Relaxed point defects in AlIn3O6 (R3)

Each is one defect in a periodic cell, named by the atoms that it adds and removes. Nearby atoms may have rearranged, and its site needn't be the most stable one. Unless it was free, the lattice is the bulk crystal's, which may come from another functional.

O in place of one In atom (Al8In23O49, charge -1), loosely relaxed in r2SCAN:
80
Lattice="-5.3265 -9.2257 0 -10.6529 0 0 -5.3265 -3.0752 -9.3805" pbc="T T T"
Al -10.632 -9.258 -9.194
Al -13.334 -4.609 -9.171
Al -7.962 -4.587 -9.19
Al -15.961 -9.228 -9.126
O -9.936 -7.826 -8.328
O -12.446 -5.927 -8.313
O -9.553 -4.675 -8.346
O -14.996 -10.596 -8.209
O -9.643 -10.596 -8.23
O -17.628 -9.386 -8.193
O -12.299 -9.41 -8.229
O -15.27 -7.704 -8.195
O -7.014 -5.959 -8.198
O -14.998 -4.789 -8.228
O -12.629 -3.089 -8.196
O -7.285 -3.065 -8.242
In -8.093 -7.653 -7.492
In -10.619 -3.191 -7.452
In -5.318 -3.077 -7.465
In -13.168 -7.613 -7.423
In -18.626 -10.751 -6.707
In -13.311 -10.735 -6.715
In -15.968 -6.172 -6.714
O -11.436 -11.052 -5.761
O -9.068 -6.266 -5.798
O -6.013 -4.421 -5.75
O -14.445 -3.029 -5.756
O -16.771 -11.067 -5.743
O -14.049 -9.025 -5.744
O -8.686 -8.967 -5.746
O -11.9 -7.744 -5.7
O -6.615 -7.558 -5.749
O -14.123 -6.422 -5.74
O -10.471 -6.083 -5.712
O -11.243 -4.374 -5.696
O -9.115 -2.989 -5.724
In -16.006 -9.209 -5.071
In -10.652 -9.219 -5.037
In -13.261 -4.646 -5.047
In -7.957 -4.556 -4.978
Al -5.291 -3.077 -4.46
Al -7.967 -7.767 -4.37
Al -13.321 -7.712 -4.443
Al -10.6 -3.042 -4.41
O -15.006 -7.869 -3.554
O -7.349 -6.173 -3.562
O -4.312 -4.426 -3.551
O -4.632 -1.538 -3.56
O -6.973 -9.079 -3.541
O -12.328 -9.034 -3.472
O -9.618 -7.872 -3.515
O -12.645 -6.166 -3.519
O -9.623 -4.389 -3.482
O -12.275 -3.275 -3.524
O -6.941 -3.259 -3.516
O -9.964 -1.521 -3.521
In -10.644 -6.146 -2.802
In -5.335 -6.131 -2.792
In -2.658 -1.587 -2.77
In -7.96 -1.541 -2.761
In -10.632 -9.262 -1.965
In -15.959 -9.234 -1.998
In -13.341 -4.625 -1.977
In -7.963 -4.583 -1.933
O -8.707 -9.461 -1.161
O -11.315 -7.48 -1.061
O -6.032 -7.484 -1.093
O -14.47 -6.176 -1.138
O -9.155 -6.078 -1.065
O -11.458 -4.904 -1.057
O -6.091 -4.882 -1.086
O -3.367 -2.867 -1.075
O -8.743 -2.827 -1.124
O -11.798 -1.495 -1.067
O -6.483 -1.502 -1.066
O -14.108 -9.487 -1.049
In -13.272 -7.697 -0.34
In -7.992 -7.672 -0.339
In -10.659 -3.104 -0.332
In -5.319 -3.07 -0.049

O in place of one In atom (Al8In23O49, charge -3), loosely relaxed in r2SCAN:
80
Lattice="-5.3265 -9.2257 0 -10.6529 0 0 -5.3265 -3.0752 -9.3805" pbc="T T T"
Al -7.93 -4.596 -9.256
Al -10.639 -9.254 -9.182
Al -13.346 -4.619 -9.203
Al -15.968 -9.219 -9.147
O -9.513 -4.628 -8.479
O -9.957 -7.837 -8.281
O -12.493 -5.95 -8.347
O -7.291 -3.058 -8.266
O -14.997 -10.585 -8.216
O -9.656 -10.62 -8.241
O -17.646 -9.38 -8.21
O -12.305 -9.412 -8.219
O -15.243 -7.707 -8.219
O -7.004 -5.983 -8.246
O -15.007 -4.793 -8.245
O -12.643 -3.096 -8.222
In -10.602 -3.163 -7.5
In -5.335 -3.094 -7.469
In -13.147 -7.611 -7.366
In -8.125 -7.627 -7.382
In -18.628 -10.796 -6.73
In -13.307 -10.754 -6.71
In -16.008 -6.196 -6.726
O -10.679 -4.939 -6.421
O -11.43 -11.02 -5.783
O -17.09 -7.704 -5.761
O -6.081 -4.419 -5.79
O -14.489 -3.058 -5.77
O -14.043 -9.061 -5.734
O -8.655 -9.107 -5.71
O -8.674 -6.557 -5.652
O -14.191 -6.447 -5.708
O -9.138 -2.932 -5.657
O -11.476 -1.936 -5.734
O -11.923 -7.649 -5.635
O -11.354 -4.589 -5.183
In -15.986 -9.304 -5.064
In -10.651 -9.134 -5.088
In -8.125 -4.681 -5.135
In -13.391 -4.676 -4.992
Al -5.371 -3.074 -4.484
Al -13.328 -7.738 -4.423
Al -7.947 -7.703 -4.437
Al -10.636 -3.063 -4.351
O -6.989 -3.271 -3.567
O -4.676 -1.544 -3.576
O -12.343 -9.062 -3.469
O -6.975 -9.065 -3.541
O -14.99 -7.91 -3.513
O -9.638 -7.888 -3.495
O -7.284 -6.191 -3.475
O -4.367 -4.415 -3.545
O -9.997 -1.537 -3.491
O -12.736 -6.21 -3.41
O -9.59 -4.386 -3.429
O -12.313 -3.254 -3.438
In -10.673 -6.141 -2.867
In -5.31 -6.156 -2.782
In -7.968 -1.569 -2.789
In -2.699 -1.55 -2.824
In -10.641 -9.269 -1.992
In -15.979 -9.231 -1.999
In -7.927 -4.605 -1.991
In -13.345 -4.609 -1.941
O -8.687 -9.439 -1.208
O -14.115 -9.489 -1.063
O -11.314 -7.495 -1.054
O -6.025 -7.488 -1.064
O -14.485 -6.159 -1.106
O -9.159 -6.075 -1.077
O -11.451 -4.915 -1.07
O -6.084 -4.869 -1.06
O -3.387 -2.858 -1.11
O -8.734 -2.836 -1.148
O -11.787 -1.505 -1.076
O -6.486 -1.507 -1.073
In -13.274 -7.693 -0.351
In -8 -7.652 -0.358
In -10.64 -3.123 -0.342
In -5.323 -3.069 -0.008

O in place of one In atom (Al8In23O49, charge -5), loosely relaxed in r2SCAN:
80
Lattice="-5.3265 -9.2257 0 -10.6529 0 0 -5.3265 -3.0752 -9.3805" pbc="T T T"
Al -10.645 -9.246 -9.17
Al -13.384 -4.613 -9.209
O -10.02 -4.117 -9.159
Al -15.991 -9.258 -9.087
Al -8.08 -4.623 -8.991
O -10.022 -7.793 -8.285
O -6.857 -6.117 -8.273
O -12.454 -5.88 -8.273
O -14.998 -10.606 -8.177
O -9.684 -10.598 -8.22
O -17.672 -9.367 -8.195
O -12.303 -9.398 -8.204
O -15.194 -7.749 -8.188
O -15.001 -4.791 -8.227
O -12.676 -3.103 -8.214
O -7.289 -3.035 -8.238
In -13.124 -7.603 -7.361
O -8.847 -5.075 -7.352
In -5.322 -3.094 -7.435
In -10.615 -3.408 -7.347
In -8.327 -7.342 -7.215
In -18.615 -10.73 -6.73
In -13.35 -10.742 -6.7
In -15.981 -6.22 -6.736
O -6.062 -4.448 -5.771
O -14.485 -3.037 -5.753
O -16.821 -11.028 -5.709
O -11.464 -11.031 -5.742
O -8.709 -9.095 -5.669
O -14.062 -9.041 -5.709
O -17.191 -7.604 -5.713
O -14.162 -6.428 -5.707
O -11.905 -7.685 -5.632
O -11.343 -4.351 -5.627
O -9.176 -2.903 -5.64
O -8.955 -6.623 -5.314
In -8.176 -4.726 -5.282
In -16.019 -9.226 -5.057
In -13.274 -4.651 -5.054
In -10.676 -9.183 -4.935
Al -5.368 -3.114 -4.467
Al -13.321 -7.732 -4.422
Al -10.689 -3.075 -4.424
Al -8.005 -7.747 -4.311
O -7.036 -3.312 -3.607
O -6.953 -9.079 -3.541
O -14.991 -7.89 -3.504
O -12.68 -6.178 -3.47
O -9.695 -4.424 -3.488
O -4.337 -4.438 -3.533
O -4.682 -1.624 -3.484
O -10.034 -1.548 -3.483
O -12.375 -9.049 -3.446
O -7.29 -6.229 -3.407
O -12.335 -3.27 -3.444
O -9.668 -8.027 -3.333
In -10.641 -6.227 -2.83
In -5.313 -6.155 -2.768
In -8.021 -1.573 -2.843
In -2.676 -1.568 -2.753
In -7.975 -4.612 -2.065
In -16.029 -9.254 -1.958
In -13.334 -4.607 -1.936
In -10.587 -9.37 -1.725
O -8.486 -9.347 -1.321
O -6.671 -1.619 -1.204
O -14.483 -6.145 -1.097
O -9.168 -6.073 -1.068
O -11.456 -4.969 -1.077
O -6.125 -4.863 -1.07
O -8.78 -2.89 -1.128
O -14.163 -9.475 -1.045
O -11.331 -7.517 -1.027
O -6.01 -7.474 -1.037
O -3.39 -2.884 -0.955
O -11.8 -1.549 -1.036
In -10.661 -3.168 -0.358
In -13.285 -7.694 -0.306
In -8.004 -7.631 -0.318
In -5.388 -3.061 -0.085

O in place of one In atom (Al8In23O49, charge +2, atomic moments summing to 0.8 μB), loosely relaxed in r2SCAN:
80
Lattice="-5.3265 -9.2257 0 -10.6529 0 0 -5.3265 -3.0752 -9.3805" pbc="T T T"
Al -10.707 -9.332 -9.163
Al -13.353 -4.615 -9.175
Al -7.984 -4.59 -9.178
Al -15.979 -9.225 -9.122
O -9.81 -7.876 -8.434
O -12.454 -5.982 -8.352
O -9.582 -4.743 -8.293
O -14.986 -10.558 -8.178
O -9.668 -10.622 -8.213
O -17.609 -9.43 -8.163
O -12.283 -9.383 -8.151
O -15.34 -7.695 -8.19
O -6.998 -5.943 -8.215
O -14.995 -4.788 -8.22
O -12.625 -3.132 -8.155
O -7.32 -3.057 -8.218
In -7.955 -7.681 -7.476
In -13.328 -7.64 -7.526
In -10.599 -3.145 -7.519
In -5.345 -3.081 -7.452
In -18.634 -10.789 -6.67
In -13.333 -10.761 -6.673
In -15.967 -6.117 -6.697
O -10.858 -6.251 -6.278
O -11.593 -7.351 -5.851
O -11.326 -5.073 -5.864
O -8.677 -9.012 -5.77
O -11.465 -11.014 -5.737
O -13.952 -8.943 -5.741
O -17.153 -7.582 -5.727
O -8.607 -6.464 -5.746
O -14.086 -6.437 -5.737
O -6.021 -4.391 -5.723
O -9.22 -3.052 -5.741
O -14.485 -3.023 -5.725
O -11.432 -1.939 -5.744
In -15.984 -9.234 -5.083
In -10.61 -9.238 -5.017
In -13.382 -4.624 -4.976
In -7.99 -4.582 -5.003
Al -7.973 -7.72 -4.392
Al -5.343 -3.063 -4.437
Al -13.461 -7.644 -4.34
Al -10.552 -2.939 -4.327
O -6.981 -9.079 -3.564
O -12.309 -8.937 -3.617
O -9.661 -7.837 -3.555
O -9.704 -4.411 -3.556
O -12.254 -3.302 -3.611
O -15.059 -7.822 -3.489
O -12.686 -6.157 -3.489
O -7.368 -6.154 -3.487
O -4.348 -4.407 -3.492
O -6.999 -3.237 -3.522
O -4.66 -1.53 -3.529
O -9.913 -1.438 -3.543
In -2.668 -1.567 -2.786
In -7.92 -1.474 -2.767
In -10.669 -6.136 -2.737
In -5.399 -6.089 -2.746
In -15.988 -9.216 -1.977
In -10.62 -9.225 -1.977
In -13.338 -4.59 -1.962
In -7.991 -4.564 -1.952
O -8.77 -2.799 -1.156
O -14.102 -9.455 -1.068
O -8.732 -9.457 -1.126
O -6.051 -7.472 -1.058
O -3.39 -2.845 -1.09
O -11.825 -1.5 -1.105
O -6.494 -1.459 -1.083
O -11.334 -7.483 -1.041
O -14.481 -6.075 -0.984
O -9.17 -6.055 -1.035
O -11.481 -4.897 -1.044
O -6.134 -4.875 -1.034
In -13.281 -7.702 -0.278
In -8.019 -7.666 -0.322
In -10.676 -3.084 -0.333
In -5.344 -3.043 -0.166

O in place of one In atom (Al8In23O49, charge -2, atomic moments summing to 0.9 μB), loosely relaxed in r2SCAN:
80
Lattice="-5.3265 -9.2257 0 -10.6529 0 0 -5.3265 -3.0752 -9.3805" pbc="T T T"
Al -10.642 -9.255 -9.192
Al -15.962 -9.238 -9.168
Al -13.336 -4.603 -9.18
Al -7.968 -4.6 -9.181
O -9.961 -7.836 -8.282
O -12.446 -5.897 -8.28
O -9.523 -4.725 -8.269
O -15.02 -10.63 -8.236
O -9.65 -10.599 -8.248
O -17.637 -9.377 -8.233
O -12.315 -9.413 -8.239
O -15.25 -7.708 -8.226
O -6.999 -5.978 -8.215
O -15.007 -4.781 -8.243
O -12.64 -3.072 -8.227
O -7.287 -3.068 -8.246
In -8.085 -7.669 -7.495
In -5.325 -3.068 -7.465
In -13.162 -7.609 -7.41
In -10.653 -3.247 -7.408
In -18.617 -10.761 -6.718
In -13.343 -10.736 -6.733
In -15.974 -6.175 -6.734
O -11.459 -11.04 -5.771
O -14.065 -9.034 -5.751
O -6.026 -4.417 -5.765
O -14.471 -3.022 -5.773
O -16.781 -10.978 -5.743
O -8.674 -9.008 -5.749
O -11.935 -7.735 -5.687
O -6.562 -7.579 -5.749
O -14.157 -6.427 -5.73
O -8.787 -6.424 -5.696
O -11.36 -4.25 -5.671
O -9.131 -2.98 -5.724
O -10.206 -6.214 -5.579
In -16.001 -9.19 -5.054
In -10.657 -9.196 -5.071
In -13.268 -4.649 -5.076
In -7.968 -4.538 -4.987
Al -5.296 -3.066 -4.475
Al -13.325 -7.717 -4.45
Al -7.96 -7.735 -4.396
Al -10.667 -3.035 -4.439
O -4.316 -4.415 -3.562
O -4.647 -1.534 -3.568
O -12.34 -9.047 -3.472
O -6.984 -9.045 -3.515
O -14.993 -7.867 -3.53
O -9.597 -7.908 -3.497
O -12.659 -6.165 -3.517
O -7.318 -6.155 -3.522
O -9.619 -4.364 -3.486
O -6.942 -3.251 -3.524
O -12.303 -3.236 -3.468
O -9.981 -1.522 -3.517
In -10.632 -6.146 -2.901
In -5.318 -6.12 -2.788
In -2.681 -1.554 -2.765
In -7.979 -1.55 -2.774
In -10.654 -9.258 -1.983
In -15.97 -9.23 -2
In -13.325 -4.603 -1.996
In -7.959 -4.598 -1.944
O -14.11 -9.488 -1.066
O -8.743 -9.484 -1.127
O -11.329 -7.469 -1.1
O -6.035 -7.478 -1.088
O -14.473 -6.145 -1.13
O -9.157 -6.095 -1.091
O -11.442 -4.902 -1.087
O -6.094 -4.864 -1.065
O -3.382 -2.874 -1.054
O -8.726 -2.833 -1.119
O -11.806 -1.486 -1.059
O -6.477 -1.506 -1.056
In -13.275 -7.688 -0.36
In -10.657 -3.106 -0.353
In -8.005 -7.682 -0.347
In -5.318 -3.069 -0.021

O in place of one In atom (Al8In23O49, charge -4, atomic moments summing to 0.9 μB), loosely relaxed in r2SCAN:
80
Lattice="-5.3265 -9.2257 0 -10.6529 0 0 -5.3265 -3.0752 -9.3805" pbc="T T T"
Al -10.661 -9.257 -9.173
Al -13.379 -4.616 -9.193
Al -15.991 -9.238 -9.082
Al -8.028 -4.627 -9.07
O -9.982 -4.146 -8.999
O -10.006 -7.828 -8.275
O -12.459 -5.885 -8.262
O -15.018 -10.585 -8.162
O -9.692 -10.609 -8.225
O -17.689 -9.355 -8.183
O -12.318 -9.407 -8.205
O -15.206 -7.735 -8.185
O -6.873 -6.095 -8.243
O -15.006 -4.795 -8.225
O -12.7 -3.083 -8.21
O -7.305 -3.05 -8.245
O -8.921 -5.123 -7.491
In -13.129 -7.608 -7.35
In -5.338 -3.1 -7.441
In -8.217 -7.528 -7.304
In -10.702 -3.251 -7.316
In -18.657 -10.758 -6.711
In -13.339 -10.745 -6.699
In -15.977 -6.214 -6.712
O -6.087 -4.441 -5.779
O -14.497 -3.059 -5.751
O -16.835 -11.021 -5.704
O -11.457 -11.03 -5.748
O -14.04 -9.051 -5.693
O -8.695 -9.103 -5.665
O -17.146 -7.645 -5.716
O -14.162 -6.435 -5.692
O -9.176 -2.928 -5.667
O -11.903 -7.669 -5.624
O -11.343 -4.34 -5.635
O -8.837 -6.604 -5.486
In -8.162 -4.708 -5.228
In -13.267 -4.661 -5.05
In -15.992 -9.239 -5.034
In -10.674 -9.169 -4.968
Al -5.369 -3.109 -4.466
Al -13.314 -7.728 -4.41
Al -7.981 -7.728 -4.36
Al -10.689 -3.088 -4.411
O -7.034 -3.3 -3.593
O -6.958 -9.066 -3.525
O -14.981 -7.896 -3.487
O -12.682 -6.174 -3.454
O -9.684 -4.437 -3.492
O -4.345 -4.435 -3.534
O -10.026 -1.562 -3.481
O -4.683 -1.601 -3.502
O -12.35 -9.047 -3.427
O -9.648 -7.963 -3.396
O -7.297 -6.205 -3.439
O -12.333 -3.27 -3.437
In -10.656 -6.211 -2.799
In -5.319 -6.156 -2.772
In -8.009 -1.568 -2.816
In -2.682 -1.559 -2.782
In -16.021 -9.253 -1.96
In -7.968 -4.615 -2.043
In -13.352 -4.598 -1.94
In -10.616 -9.348 -1.801
O -8.569 -9.383 -1.297
O -6.619 -1.593 -1.157
O -14.491 -6.148 -1.099
O -9.175 -6.075 -1.059
O -11.47 -4.952 -1.055
O -6.124 -4.867 -1.06
O -8.764 -2.88 -1.125
O -14.155 -9.488 -1.046
O -11.331 -7.52 -1.009
O -6.033 -7.482 -1.044
O -3.406 -2.872 -0.965
O -11.817 -1.539 -1.027
In -13.3 -7.693 -0.318
In -8.021 -7.645 -0.319
In -10.652 -3.155 -0.341
In -5.373 -3.079 -0.029

Al in place of one O atom (Al9In24O47, charge +1), loosely relaxed in r2SCAN:
80
Lattice="-5.3265 -9.2257 0 -10.6529 0 0 -5.3265 -3.0752 -9.3805" pbc="T T T"
Al -13.271 -4.606 -9.219
Al -15.948 -9.205 -9.117
Al -10.64 -9.217 -9.132
Al -7.993 -4.627 -9.128
O -15.301 -7.662 -8.261
O -14.969 -4.726 -8.348
O -14.961 -10.561 -8.172
O -12.292 -9.438 -8.232
O -9.973 -7.696 -8.198
O -12.315 -5.968 -8.224
O -6.996 -5.971 -8.218
O -9.61 -4.794 -8.159
O -12.672 -3.073 -8.168
O -7.316 -3.076 -8.212
O -9.673 -10.518 -8.136
O -17.568 -9.346 -8.086
In -13.3 -7.702 -7.655
In -10.651 -3.079 -7.486
In -5.327 -3.064 -7.481
In -7.99 -7.668 -7.427
In -15.997 -6.139 -6.779
In -13.302 -10.737 -6.69
In -10.641 -6.17 -6.703
In -18.652 -10.762 -6.587
O -14.091 -6.289 -5.943
O -16.771 -11.097 -5.784
O -14.049 -8.909 -5.83
O -11.806 -7.693 -5.784
O -8.77 -6.454 -5.752
O -11.311 -4.422 -5.764
O -6.012 -4.401 -5.827
O -14.518 -3.02 -5.761
O -11.474 -11.007 -5.682
O -8.653 -9.006 -5.706
O -17.064 -7.614 -5.694
O -9.097 -2.962 -5.618
In -7.965 -4.677 -5.065
In -13.294 -4.553 -5.079
In -15.985 -9.295 -5.041
In -10.602 -9.225 -4.932
Al -13.358 -7.45 -4.836
Al -10.7 -3.13 -4.452
Al -5.297 -3.145 -4.474
Al -7.936 -7.691 -4.435
O -12.613 -6.201 -3.627
O -4.299 -4.511 -3.562
O -6.969 -9.026 -3.501
O -14.653 -7.905 -3.486
O -9.571 -7.844 -3.517
O -7.278 -6.208 -3.502
O -9.656 -4.436 -3.509
O -6.861 -3.539 -3.526
O -12.366 -3.305 -3.545
O -10.282 -1.594 -3.481
O -4.638 -1.619 -3.526
In -8.071 -1.878 -3.305
In -10.647 -6.188 -2.754
In -2.668 -1.549 -2.764
In -5.316 -6.172 -2.734
Al -13.227 -8.751 -2.647
In -16.032 -9.318 -1.954
In -10.664 -9.236 -1.956
In -13.314 -4.623 -2.017
In -7.978 -4.65 -1.973
O -8.793 -9.517 -1.051
O -14.055 -9.248 -1.121
O -5.981 -7.517 -1.07
O -11.453 -4.889 -1.082
O -3.36 -2.884 -1.056
O -8.667 -2.823 -1.132
O -14.462 -6.092 -1.045
O -9.139 -6.096 -1.021
O -6.114 -4.919 -1.026
O -11.866 -1.515 -1.032
O -11.35 -7.422 -0.938
O -6.444 -1.462 -0.932
In -7.977 -7.715 -0.356
In -10.625 -3.085 -0.415
In -5.313 -3.079 -0.349
In -13.272 -7.546 -0.085

Al in place of one O atom (Al9In24O47, charge +3), loosely relaxed in r2SCAN:
80
Lattice="-5.3265 -9.2257 0 -10.6529 0 0 -5.3265 -3.0752 -9.3805" pbc="T T T"
In -18.585 -10.791 -9.235
Al -10.708 -9.279 -9.108
Al -15.912 -9.13 -9.068
Al -13.234 -4.715 -9.098
Al -7.986 -4.635 -9.115
O -15.054 -10.609 -8.294
O -9.92 -7.777 -8.28
O -15.282 -7.63 -8.253
O -14.953 -4.72 -8.332
O -12.338 -9.482 -8.25
O -12.267 -6.031 -8.225
O -6.975 -5.987 -8.226
O -9.623 -4.841 -8.174
O -7.324 -3.095 -8.22
O -9.694 -10.538 -8.121
O -17.523 -9.388 -8.113
O -12.65 -3.196 -8.085
In -13.291 -7.734 -7.667
In -7.976 -7.686 -7.422
In -10.619 -3.125 -7.42
In -5.341 -3.099 -7.446
In -13.318 -10.799 -6.714
In -10.628 -6.198 -6.689
In -15.996 -6.142 -6.74
In -18.649 -10.788 -6.436
O -14.062 -6.321 -5.966
O -14.08 -8.991 -5.898
O -11.823 -7.748 -5.856
O -11.469 -11.066 -5.735
O -8.683 -9.003 -5.705
O -17.103 -7.626 -5.71
O -8.784 -6.456 -5.726
O -11.315 -4.475 -5.693
O -6.015 -4.435 -5.742
O -14.519 -3.059 -5.722
O -9.147 -3.02 -5.725
O -11.433 -1.877 -5.705
In -15.988 -9.272 -5.03
In -10.653 -9.278 -5.001
In -13.292 -4.598 -5.037
In -7.982 -4.634 -5.028
Al -13.396 -7.595 -4.923
Al -7.985 -7.7 -4.431
Al -10.615 -3.096 -4.414
Al -5.321 -3.135 -4.443
O -14.774 -7.785 -3.615
O -12.613 -6.444 -3.616
O -6.961 -9.035 -3.504
O -9.675 -7.923 -3.501
O -7.371 -6.185 -3.483
O -4.279 -4.489 -3.514
O -9.643 -4.415 -3.485
O -12.293 -3.315 -3.492
O -6.932 -3.331 -3.492
O -4.616 -1.603 -3.526
O -9.968 -1.524 -3.504
In -7.83 -1.429 -2.966
In -10.589 -6.157 -2.784
In -5.399 -6.137 -2.8
In -2.639 -1.55 -2.758
Al -13.388 -7.617 -2.392
In -15.987 -9.299 -1.967
In -10.63 -9.33 -1.986
In -13.302 -4.562 -1.958
In -7.986 -4.559 -1.978
O -13.996 -9.07 -1.367
O -11.761 -7.621 -1.432
O -14.227 -6.337 -1.314
O -8.789 -9.527 -1.058
O -5.97 -7.493 -1.079
O -11.441 -4.952 -1.062
O -8.663 -2.756 -1.102
O -11.839 -1.504 -1.058
O -9.189 -6.11 -1.043
O -6.078 -4.945 -1.048
O -3.352 -2.863 -1.044
O -6.48 -1.484 -0.96
In -7.983 -7.725 -0.393
In -10.63 -3.072 -0.405
In -5.294 -3.104 -0.343

Al in place of one O atom (Al9In24O47, charge +5), loosely relaxed in r2SCAN:
80
Lattice="-5.3265 -9.2257 0 -10.6529 0 0 -5.3265 -3.0752 -9.3805" pbc="T T T"
In -18.566 -10.897 -9.315
Al -10.654 -9.282 -9.13
Al -7.976 -4.631 -9.109
Al -15.904 -9.144 -9.037
Al -13.229 -4.791 -8.964
O -15.036 -10.616 -8.259
O -9.901 -7.785 -8.279
O -14.96 -4.697 -8.331
O -9.649 -10.574 -8.164
O -17.535 -9.458 -8.164
O -12.289 -9.493 -8.236
O -15.279 -7.65 -8.228
O -12.211 -6.065 -8.205
O -6.976 -5.986 -8.225
O -9.633 -4.838 -8.202
O -7.309 -3.099 -8.188
O -12.627 -3.236 -8.099
In -13.276 -7.766 -7.686
In -7.952 -7.705 -7.45
In -10.586 -3.136 -7.394
In -5.339 -3.074 -7.415
In -13.326 -10.79 -6.685
In -10.609 -6.199 -6.678
In -16.003 -6.108 -6.73
In -18.588 -10.787 -6.513
O -14.036 -6.23 -6.053
O -14.037 -8.969 -5.845
O -11.812 -7.74 -5.803
O -11.514 -11 -5.651
O -8.595 -9.005 -5.738
O -17.083 -7.61 -5.727
O -8.772 -6.462 -5.726
O -11.314 -4.473 -5.683
O -6.011 -4.391 -5.71
O -9.137 -3.024 -5.699
O -3.88 -2.957 -5.69
O -11.406 -1.871 -5.701
In -15.971 -9.254 -5.054
In -10.537 -9.253 -5.124
Al -13.426 -7.471 -4.986
In -7.987 -4.637 -5.026
In -13.308 -4.52 -5.045
Al -7.964 -7.697 -4.453
Al -10.621 -3.109 -4.422
Al -5.352 -3.074 -4.413
O -14.783 -7.695 -3.698
O -12.646 -6.388 -3.647
O -6.956 -9.041 -3.525
O -9.707 -7.948 -3.532
O -7.375 -6.19 -3.488
O -4.283 -4.427 -3.501
O -12.297 -3.291 -3.491
O -9.956 -1.531 -3.498
O -4.716 -1.506 -3.483
O -9.638 -4.408 -3.449
O -6.956 -3.319 -3.442
In -10.614 -6.167 -2.82
In -5.407 -6.083 -2.828
In -2.661 -1.544 -2.78
In -8.061 -1.75 -2.646
Al -13.479 -7.485 -2.437
In -16.049 -9.277 -1.984
In -10.555 -9.308 -1.911
In -8.007 -4.714 -1.941
In -13.295 -4.53 -1.945
O -13.979 -9.076 -1.627
O -11.822 -7.69 -1.586
O -14.251 -6.314 -1.286
O -5.957 -7.476 -1.102
O -11.448 -4.993 -1.058
O -3.366 -2.833 -1.063
O -11.826 -1.521 -1.066
O -8.73 -9.518 -1.043
O -9.233 -6.202 -1.041
O -6.079 -4.946 -1.048
O -8.655 -2.911 -0.955
O -6.558 -1.475 -1.032
In -10.675 -3.103 -0.371
In -5.294 -3.109 -0.353
In -7.942 -7.731 -0.339

Al in place of one O atom (Al9In24O47, charge +4, atomic moments summing to 0.6 μB), loosely relaxed in r2SCAN:
80
Lattice="-5.3265 -9.2257 0 -10.6529 0 0 -5.3265 -3.0752 -9.3805" pbc="T T T"
In -18.578 -10.842 -9.272
Al -10.685 -9.279 -9.118
Al -15.907 -9.134 -9.053
Al -7.982 -4.633 -9.112
Al -13.23 -4.756 -9.029
O -15.046 -10.61 -8.276
O -9.911 -7.78 -8.28
O -14.954 -4.712 -8.331
O -12.315 -9.489 -8.242
O -15.276 -7.635 -8.246
O -12.24 -6.049 -8.217
O -6.973 -5.988 -8.227
O -9.628 -4.84 -8.186
O -7.316 -3.097 -8.205
O -9.674 -10.554 -8.142
O -17.529 -9.422 -8.138
O -12.639 -3.217 -8.092
In -13.282 -7.752 -7.674
In -7.964 -7.695 -7.437
In -10.602 -3.129 -7.407
In -5.339 -3.087 -7.432
In -13.321 -10.796 -6.698
In -10.617 -6.199 -6.683
In -15.997 -6.128 -6.737
In -18.616 -10.787 -6.474
O -14.047 -6.28 -6.008
O -14.058 -8.981 -5.873
O -11.815 -7.746 -5.833
O -11.488 -11.038 -5.696
O -8.639 -9.004 -5.722
O -17.091 -7.621 -5.719
O -8.777 -6.46 -5.727
O -11.315 -4.474 -5.689
O -6.011 -4.416 -5.73
O -14.524 -3.009 -5.707
O -9.142 -3.022 -5.71
O -11.417 -1.874 -5.703
In -10.592 -9.267 -5.066
In -15.977 -9.264 -5.039
Al -13.408 -7.535 -4.954
In -13.301 -4.562 -5.042
In -7.984 -4.637 -5.029
Al -7.973 -7.7 -4.444
Al -10.618 -3.103 -4.417
Al -5.335 -3.108 -4.431
O -14.775 -7.745 -3.657
O -12.628 -6.422 -3.633
O -6.961 -9.038 -3.514
O -9.693 -7.938 -3.518
O -7.374 -6.19 -3.486
O -4.279 -4.46 -3.509
O -9.643 -4.416 -3.47
O -12.297 -3.304 -3.491
O -6.94 -3.335 -3.467
O -4.665 -1.556 -3.505
O -9.968 -1.527 -3.494
In -10.602 -6.163 -2.801
In -5.403 -6.109 -2.812
In -7.941 -1.592 -2.788
In -2.651 -1.548 -2.768
Al -13.436 -7.546 -2.412
In -16.025 -9.284 -1.972
In -10.594 -9.32 -1.956
In -8 -4.632 -1.962
In -13.299 -4.544 -1.951
O -13.998 -9.062 -1.485
O -11.793 -7.654 -1.505
O -14.241 -6.32 -1.301
O -5.967 -7.48 -1.09
O -11.444 -4.97 -1.06
O -3.36 -2.848 -1.053
O -11.836 -1.511 -1.061
O -8.764 -9.523 -1.049
O -9.21 -6.151 -1.043
O -6.082 -4.943 -1.046
O -8.657 -2.816 -1.048
O -6.516 -1.478 -0.992
In -7.966 -7.727 -0.365
In -10.649 -3.084 -0.394
In -5.293 -3.107 -0.348
